Relaxed point defects in YZr2N3 (I4/mmm)

Each is one defect in a periodic cell, named by the atoms that it adds and removes. Nearby atoms may have rearranged, and its site needn't be the most stable one. Unless it was free, the lattice is the bulk crystal's, which may come from another functional.

Cr in place of one Y atom (CrN27Y8Zr18, net moment 2.4 μB), relaxed in PBEsol:
54
Lattice="-4.9322 -4.9322 -6.9408 -4.9322 4.9322 -6.9408 4.9322 4.9322 -6.9408" pbc="T T T"
Zr -3.309 3.309 -18.501
N -3.287 3.287 -16.255
N -1.548 1.548 -13.882
N -4.932 1.644 -13.882
Y -3.273 3.273 -13.882
N -1.644 4.932 -13.882
Zr -4.932 -1.644 -11.55
Zr -1.623 -1.623 -11.56
N 0 0 -11.631
Zr -4.932 1.644 -11.55
Zr -1.623 1.623 -11.56
Zr 1.623 1.623 -11.56
Zr -1.644 4.932 -11.55
Zr 1.644 4.932 -11.55
N -6.586 0 -11.515
N -3.279 0 -11.515
N -3.287 3.287 -11.508
N 0 3.279 -11.515
N 0 6.586 -11.515
N -4.932 -1.653 -9.308
N -1.646 -1.646 -9.315
Zr -6.576 0 -9.272
Zr -3.288 0 -9.272
Zr 0 0 -9.264
N -1.646 1.646 -9.315
N 1.646 1.646 -9.315
N -4.932 1.653 -9.308
Zr -3.309 3.309 -9.262
Zr 0 3.288 -9.272
N -1.653 4.932 -9.308
N 1.653 4.932 -9.308
Zr 0 6.576 -9.272
N -3.384 -3.384 -6.941
Y -4.932 -1.672 -6.941
Y -1.659 -1.659 -6.941
N -3.288 0 -6.941
N 0 0 -6.941
Y -4.932 1.672 -6.941
Y -1.659 1.659 -6.941
Y 1.659 1.659 -6.941
N 0 3.288 -6.941
N -3.384 3.384 -6.941
N 3.384 3.384 -6.941
Y -1.672 4.932 -6.941
Y 1.672 4.932 -6.941
N -1.646 -1.646 -4.567
Zr 0 0 -4.618
N -1.646 1.646 -4.567
N 1.646 1.646 -4.567
Zr -1.623 -1.623 -2.321
N 0 0 -2.251
Zr -1.623 1.623 -2.321
Zr 1.623 1.623 -2.321
Cr 0 0 0

Cr in place of one Zr atom (CrN27Y9Zr17, net moment 2.3 μB), relaxed in PBEsol:
54
Lattice="-4.9322 -4.9322 -6.9408 -4.9322 4.9322 -6.9408 4.9322 4.9322 -6.9408" pbc="T T T"
Y -4.928 4.935 -20.812
Zr -6.566 3.296 -18.473
Zr -3.289 3.296 -18.473
Zr -3.289 6.574 -18.473
N -4.928 4.935 -18.362
N -6.532 3.33 -16.267
N -3.322 3.33 -16.266
N -3.322 6.54 -16.266
Cr -4.927 4.935 -16.217
Y -6.573 0.003 -13.881
Y -3.282 0.003 -13.88
N -8.214 1.648 -13.873
N -1.641 1.648 -13.873
N -4.927 1.653 -13.888
Y -6.56 3.302 -13.902
Y -3.295 3.302 -13.902
N -4.928 4.935 -13.891
N -1.645 4.935 -13.889
Y -3.295 6.567 -13.902
N -1.641 8.222 -13.873
Zr -4.927 -1.635 -11.55
N -6.581 0.003 -11.505
N -3.274 0.003 -11.505
Zr -4.928 1.64 -11.55
Zr -1.634 1.641 -11.532
N -6.57 3.292 -11.51
N -3.285 3.292 -11.51
N 0.005 3.282 -11.505
Zr -4.927 4.935 -11.548
Zr -1.633 4.935 -11.55
Zr 1.642 4.935 -11.55
N -3.285 6.578 -11.51
N 0.005 6.588 -11.505
N -4.928 -1.639 -9.312
Zr -6.583 0.003 -9.274
Zr -3.272 0.002 -9.274
N -4.927 1.645 -9.312
N -1.6 1.608 -9.326
Zr -6.55 3.312 -9.264
Zr -3.305 3.313 -9.264
Zr 0.005 3.279 -9.274
N -4.928 4.935 -9.304
N -1.637 4.935 -9.312
N 1.647 4.935 -9.312
Zr -3.305 6.557 -9.264
Zr 0.004 6.59 -9.274
Y -1.628 1.635 -6.961
Y -4.928 -1.643 -6.94
N -3.278 0.003 -6.947
Y -4.928 1.648 -6.94
N -3.282 3.289 -6.933
N 0.005 3.285 -6.948
N -1.638 1.645 -4.569
Zr -1.617 1.625 -2.323

Cr in place of one N atom (CrN26Y9Zr18), relaxed in PBEsol:
54
Lattice="-4.9322 -4.9322 -6.9408 -4.9322 4.9322 -6.9408 4.9322 4.9322 -6.9408" pbc="T T T"
Cr -4.774 4.961 -18.795
Zr -6.595 3.268 -18.47
Zr -4.938 1.637 -16.182
Zr -8.206 1.657 -16.185
Zr -1.654 1.661 -16.184
N -3.26 3.259 -16.215
Zr -1.655 8.208 -16.184
N -1.682 1.673 -13.959
Y -3.289 0.002 -13.862
N -4.939 1.634 -13.862
Y -3.293 3.293 -13.875
Y 0.003 3.268 -13.851
N -1.633 4.933 -13.862
Y 0.003 6.592 -13.856
Y -6.619 0.002 -13.836
Zr -4.927 4.935 -11.568
Zr 1.643 4.934 -11.551
Zr -4.928 -1.635 -11.548
N -6.497 0.002 -11.458
N -3.323 0.003 -11.486
Zr -4.928 1.641 -11.549
Zr -1.672 1.675 -11.524
N -3.296 3.302 -11.497
N 0.001 3.354 -11.47
Zr -1.633 4.935 -11.544
N 0.002 6.522 -11.476
N -3.294 6.569 -11.496
N -1.659 -1.658 -9.301
N -4.928 -1.646 -9.299
Zr -0.003 0.001 -9.28
N -4.928 1.648 -9.301
N -1.661 1.664 -9.298
N 1.675 1.68 -9.267
N -1.65 4.935 -9.293
N 1.646 4.935 -9.303
Zr -6.56 0.001 -9.24
Zr -3.288 0.001 -9.249
Zr -3.273 3.28 -9.244
Zr -0.006 3.302 -9.24
N -3.276 -3.264 -7.014
N -3.274 3.262 -7.018
N 3.25 3.259 -7.016
Y -1.646 -1.644 -6.938
N -3.297 0.001 -6.924
N 0.003 0.002 -6.909
Y -1.645 1.646 -6.938
Y 1.638 1.642 -6.932
N -0.006 3.302 -6.921
N -1.613 -1.612 -4.557
N -1.617 1.621 -4.557
Zr -3.216 -3.196 -4.53
Zr -3.226 3.208 -4.542
N 0.002 0.002 -2.438
Y -0.048 -0.007 -0.218
